Relaxed structures: P4/mmm MnPt(110) on Fd-3m La2Zr2O7(110)

6 cells of MnPt(110) on 1 of La2Zr2O7(110), with [1-10] along [1-10]; the film is strained by −1.5% and −4.6% in the plane and +3.3% along its normal. The learned potential PET-MAD placed the film on the substrate, for up to three pairs of terminations. DFT then relaxed up to 6 Å on each side of the interface, with the rest of the substrate held and the rest of the film rigid, and the same atoms of each slab alone.

The strained slab of P4/mmm MnPt(110) alone (36 Mn and 36 Pt atoms), relaxed in r2SCAN+rVV10:
72
Lattice="7.6252 0 0 0 10.7837 0 0 0 24" pbc="T T F"
Mn 1.904 0.707 6.725
Mn 5.717 0.707 6.725
Mn 1.904 4.301 6.725
Mn 5.717 4.301 6.725
Mn 1.904 7.896 6.725
Mn 5.717 7.896 6.725
Pt 3.811 2.504 6.952
Pt 7.623 2.504 6.952
Pt 3.811 6.099 6.952
Pt 7.623 6.099 6.952
Pt 3.811 9.693 6.952
Pt 7.623 9.693 6.952
Mn 3.811 0.707 8.893
Mn 7.624 0.707 8.893
Pt 1.905 2.504 8.928
Pt 5.718 2.504 8.928
Mn 3.811 4.301 8.893
Mn 7.624 4.301 8.893
Pt 1.905 6.099 8.928
Pt 5.718 6.099 8.928
Mn 3.811 7.896 8.893
Mn 7.624 7.896 8.893
Pt 1.905 9.693 8.928
Pt 5.718 9.693 8.928
Mn 1.905 0.707 10.967
Mn 5.718 0.707 10.967
Pt 3.811 2.504 10.977
Pt 7.624 2.504 10.977
Mn 1.905 4.301 10.967
Mn 5.718 4.301 10.967
Pt 3.811 6.098 10.977
Pt 7.624 6.098 10.977
Mn 1.905 7.896 10.967
Mn 5.718 7.896 10.967
Pt 3.811 9.693 10.977
Pt 7.624 9.693 10.977
Mn 3.812 0.707 13.032
Mn 7.624 0.707 13.032
Pt 1.905 2.504 13.032
Pt 5.718 2.504 13.032
Mn 3.812 4.301 13.032
Mn 7.624 4.301 13.032
Pt 1.905 6.098 13.032
Pt 5.718 6.098 13.032
Mn 3.812 7.896 13.032
Mn 7.624 7.896 13.032
Pt 1.905 9.693 13.032
Pt 5.718 9.693 13.032
Mn 1.905 0.707 15.097
Mn 5.718 0.707 15.097
Pt 3.812 2.504 15.097
Pt 7.624 2.504 15.097
Mn 1.905 4.301 15.097
Mn 5.718 4.301 15.097
Pt 3.812 6.098 15.097
Pt 7.624 6.098 15.097
Mn 1.905 7.896 15.097
Mn 5.718 7.896 15.097
Pt 3.812 9.693 15.097
Pt 7.624 9.693 15.097
Mn 3.812 0.707 17.162
Mn 7.624 0.707 17.162
Pt 1.905 2.504 17.162
Pt 5.718 2.504 17.162
Mn 3.812 4.301 17.162
Mn 7.624 4.301 17.162
Pt 1.905 6.098 17.162
Pt 5.718 6.098 17.162
Mn 3.812 7.896 17.162
Mn 7.624 7.896 17.162
Pt 1.905 9.693 17.162
Pt 5.718 9.693 17.162
